Relaxed structures from a DFT study of a free-standing (101) film of 8 cation layers cut from polar orthorhombic (Pca21) ZrO2; polar axis c, with 5 H2O taken up on each face per 37 Å² cell

They can include metastable forms, forms that only their symmetry keeps from distorting, and reference structures, such as a clean host or a free molecule. Many lattices were held, and may come from another functional. Learned potentials proposed many of the starting structures, and made any amorphous part.

A film (20 H, 42 O and 16 Zr atoms), relaxed in r2SCAN+rVV10:
78
Lattice="5.0622 0 0 0 7.3253 0 0 0 35.1" pbc="T T F"
H 0.376 2.354 7.001
O 0.731 2.103 7.856
H 1.61 0.752 8.388
H 0.964 2.962 8.362
H 2.699 6.936 8.671
H 4.859 5.139 8.825
O 4.098 5.762 8.801
H 2.024 4.627 8.895
O 1.883 0.023 8.991
H 4.855 1.177 9.22
O 1.25 4.167 9.242
H 4.455 6.589 9.241
O 4.655 0.689 10.037
H 4.143 2.608 10.269
H 3.24 5.647 10.319
O 4.337 3.238 10.976
O 2.603 5.751 11.062
Zr 1.271 0.22 11.232
O 2.057 2.112 11.301
Zr 1.159 4.048 11.377
O 0.175 5.847 11.739
O 0.144 0.972 12.837
Zr 3.591 2.169 12.809
O 2.576 0.135 13
O 2.413 4.058 13
Zr 3.716 5.676 13.134
O 4.938 3.804 13.369
Zr 1.305 0.33 14.747
O 2.667 2.126 14.656
O 4.793 6.368 14.698
O 2.376 5.626 14.932
Zr 1.311 3.759 14.964
O 0.235 1.973 15.45
O 2.344 0.283 16.527
O 0.197 4.485 16.525
Zr 3.679 5.757 16.622
O 2.605 3.685 16.73
Zr 3.702 1.878 16.799
O 4.767 0.067 17.287
O 4.754 2.607 18.397
Zr 1.297 3.851 18.448
O 2.597 5.681 18.352
O 2.353 1.81 18.585
Zr 1.281 7.31 18.66
O 0.182 5.483 19.131
O 2.351 3.795 20.215
O 0.203 0.695 20.256
Zr 3.668 1.958 20.285
O 2.61 7.223 20.401
Zr 3.695 5.413 20.524
O 4.76 3.588 21.019
O 2.563 1.849 22
Zr 1.289 0.044 22.141
O 2.23 5.38 22.212
O 4.667 6.157 22.156
Zr 1.322 3.487 22.363
O 0.193 1.712 22.912
O 2.402 0.004 23.848
O 2.826 3.485 23.897
O 0.322 4.419 24.009
Zr 3.521 5.494 23.978
Zr 3.667 1.619 24.206
H 0.302 3.774 24.772
O 4.634 7.103 24.839
O 5.051 2.425 25.646
H 0.2 6.928 25.564
H 1.487 2.001 25.953
O 3.192 5.093 26.021
O 2.473 1.842 26.105
H 2.961 4.162 26.147
H 4.636 2.568 26.503
H 1.427 5.439 26.565
H 2.584 1.109 26.792
H 4.93 5.35 26.779
O 0.665 5.867 26.999
H 3.169 6.517 27.279
O 2.872 7.267 27.829
H 1.989 6.975 28.099

A film (20 H, 42 O and 16 Zr atoms), relaxed in r2SCAN+rVV10:
78
Lattice="5.0622 0 0 0 7.3253 0 0 0 34.3" pbc="T T F"
O 0.779 1.914 6.997
H 4.084 5.746 7.014
H 1.579 1.425 7.284
H 0.909 2.793 7.42
O 3.917 5.126 7.731
H 2.099 4.415 8.05
H 4.819 4.773 7.958
H 2.301 6.778 8.029
H 0.052 1.142 8.149
O 2.334 0.301 8.486
O 1.256 4.159 8.457
H 3.779 0.479 8.816
O 4.775 0.674 8.985
H 4.176 2.679 9.383
H 3.277 5.629 9.502
O 4.375 3.202 10.168
O 2.669 5.699 10.26
Zr 1.336 0.179 10.408
O 2.09 2.103 10.543
Zr 1.195 4.02 10.551
O 0.207 5.839 10.894
O 0.126 0.947 11.975
Zr 3.615 2.177 12.02
O 2.576 0.108 12.178
O 2.434 4.067 12.203
Zr 3.755 5.668 12.313
O 4.96 3.808 12.553
Zr 1.32 0.325 13.928
O 2.669 2.114 13.851
O 4.813 6.366 13.886
O 2.398 5.629 14.124
Zr 1.331 3.763 14.152
O 0.233 1.969 14.61
O 2.348 0.28 15.716
O 0.214 4.486 15.712
Zr 3.693 5.754 15.807
O 2.619 3.683 15.914
Zr 3.715 1.876 15.981
O 4.775 0.07 16.478
O 2.613 5.672 17.536
O 4.767 2.614 17.577
Zr 1.315 3.853 17.64
O 2.367 1.813 17.763
Zr 1.304 7.307 17.837
O 0.206 5.491 18.328
O 0.25 0.724 19.443
O 2.371 3.78 19.41
Zr 3.687 1.955 19.459
O 2.65 7.228 19.564
Zr 3.719 5.405 19.731
O 4.785 3.581 20.212
O 2.613 1.832 21.197
Zr 1.319 0.045 21.295
O 4.691 6.185 21.334
O 2.25 5.387 21.388
Zr 1.345 3.471 21.552
O 0.264 1.711 22.154
O 2.889 3.493 23.038
O 2.409 7.307 23.051
O 0.364 4.468 23.195
Zr 3.518 5.486 23.206
Zr 3.636 1.618 23.41
H 0.417 3.94 24.019
H 0.613 7.08 24.112
O 4.706 7.108 24.093
O 0.108 2.438 24.91
H 1.127 2.154 24.964
O 2.939 5.195 25.125
O 2.523 1.825 25.151
H 2.69 4.29 25.353
H 2.493 1.107 25.829
H 4.827 2.208 25.794
H 4.715 0.075 25.987
H 2.437 6.297 26.351
O 4.837 0.494 26.861
O 2.324 7.078 26.943
H 1.373 7.19 27.143
H 3.994 0.277 27.303

A film (20 H, 42 O and 16 Zr atoms), relaxed in r2SCAN+rVV10:
78
Lattice="5.0622 0 0 0 7.3253 0 0 0 34.8" pbc="T T F"
H 3.43 5.735 6.993
O 2.491 5.854 7.168
H 2.428 6.721 7.612
H 0.895 4.831 7.894
H 0.227 0.61 8.304
H 2.686 4.098 8.385
O 0.2 4.856 8.568
H 0.06 5.836 8.721
O 2.419 0.866 8.832
H 2.412 1.874 8.782
O 4.908 0.099 9.026
H 3.39 0.64 8.987
O 2.445 3.444 9.053
H 3.223 5.988 9.728
H 3.889 3.017 9.799
O 4.589 2.755 10.447
O 2.532 5.955 10.399
Zr 1.199 4.019 10.683
Zr 1.136 0.272 10.782
O 0.12 5.716 11.092
O 1.962 2.085 11.228
O 4.703 0.579 12.153
O 2.414 4.258 12.374
Zr 3.624 2.267 12.489
Zr 3.751 5.845 12.546
O 2.222 7.288 12.657
O 4.92 3.833 12.796
O 2.42 2.27 14.171
O 4.957 6.053 14.188
Zr 1.212 3.954 14.342
Zr 1.218 0.303 14.432
O 4.961 1.89 14.507
O 2.443 5.598 14.602
O 2.503 0.434 16.023
O 5.009 4.101 15.978
Zr 3.762 2.091 16.175
Zr 3.766 5.743 16.174
O 5.032 0.06 16.389
O 2.478 3.695 16.352
O 5.035 2.244 17.805
O 2.474 5.841 17.801
Zr 1.266 0.209 18.016
Zr 1.235 3.874 18.007
O 2.513 1.856 18.165
O 5.025 5.513 18.197
O 2.544 3.942 19.644
O 0.024 0.421 19.672
Zr 3.785 2.009 19.784
Zr 3.72 5.647 19.797
O 2.505 7.291 19.903
O 0.008 3.634 20.034
O 2.473 1.962 21.384
O 4.819 5.947 21.486
Zr 1.246 0.1 21.604
O 2.31 5.494 21.65
Zr 1.346 3.665 21.657
O 0.029 1.856 22.004
O 2.559 0.107 23.231
O 2.896 3.588 23.243
Zr 3.646 5.551 23.287
O 0.397 4.408 23.405
Zr 3.707 1.758 23.527
O 5.009 7.209 23.796
H 0.398 3.783 24.175
H 0.654 7.179 24.448
O 0.032 2.404 25.006
H 1.548 2.145 25.285
O 3.329 5.322 25.333
O 2.516 1.923 25.456
H 2.95 4.459 25.542
H 4.655 2.593 25.841
H 2.451 1.124 26.081
H 2.585 6.445 26.331
H 4.513 5.778 26.643
O 2.281 7.168 26.934
H 1.366 6.902 27.199
O 4.921 6.182 27.436
H 4.183 6.683 27.807

A film (20 H, 42 O and 16 Zr atoms), relaxed in r2SCAN+rVV10:
78
Lattice="5.0622 0 0 0 7.3253 0 0 0 35.6" pbc="T T F"
H 1.049 2.369 6.975
O 1.116 2.091 7.89
H 1.19 2.919 8.478
H 2.136 1.107 8.893
O 4.004 5.352 8.916
H 0.172 1.097 9.042
H 4.333 6.265 8.964
H 4.796 4.82 9.137
H 2.154 4.478 9.197
O 1.389 3.994 9.548
O 2.43 0.543 9.637
H 3.455 0.645 9.746
O 4.892 0.719 9.871
H 3.163 5.706 10.452
H 4.339 2.405 10.599
O 2.586 5.816 11.243
O 4.357 3.121 11.259
Zr 1.194 0.229 11.462
Zr 1.219 4.046 11.649
O 0.113 5.77 11.684
O 1.904 2.093 12.019
O 4.517 0.639 12.619
Zr 3.691 2.349 13.245
Zr 3.785 5.921 13.167
O 2.463 4.268 13.357
O 2.039 7.115 13.426
O 4.989 3.975 13.515
O 2.456 2.117 14.906
O 4.581 6.415 14.952
O 4.989 1.906 15.153
Zr 1.23 3.813 15.173
Zr 1.247 0.251 15.257
O 2.045 5.612 15.717
O 4.599 4.109 16.409
O 2.516 0.433 16.926
Zr 3.764 2.123 16.851
Zr 3.768 5.874 16.926
O 2.077 3.349 17.099
O 5.035 0.204 17.218
O 4.713 2.522 18.607
O 2.505 5.654 18.588
Zr 1.327 0.029 18.811
Zr 1.273 3.786 18.932
O 5.047 5.492 18.919
O 2.249 1.836 19.156
O 0.047 0.415 20.405
Zr 3.782 1.977 20.528
O 2.596 3.898 20.534
Zr 3.814 5.576 20.635
O 2.543 7.176 20.664
O 0.051 3.626 20.91
O 2.586 1.865 22.21
O 4.806 6.039 22.334
Zr 1.336 0.053 22.375
Zr 1.431 3.565 22.532
O 2.334 5.441 22.483
O 0.157 1.78 22.921
O 2.502 0.046 24.086
O 2.933 3.516 24.07
O 0.418 4.407 24.205
Zr 3.642 5.507 24.159
Zr 3.741 1.663 24.367
O 4.861 7.15 24.871
H 0.388 3.765 24.971
H 0.633 7.118 25.35
O 0.062 2.435 25.806
H 1.577 2.122 26.09
O 3.265 5.191 26.175
O 2.537 1.874 26.275
H 2.877 4.327 26.361
H 4.691 2.62 26.646
H 2.439 1.061 26.88
H 2.519 6.353 27.13
H 4.445 5.693 27.477
O 2.206 7.097 27.701
H 1.293 6.835 27.978
O 4.857 6.108 28.261
H 4.125 6.622 28.625
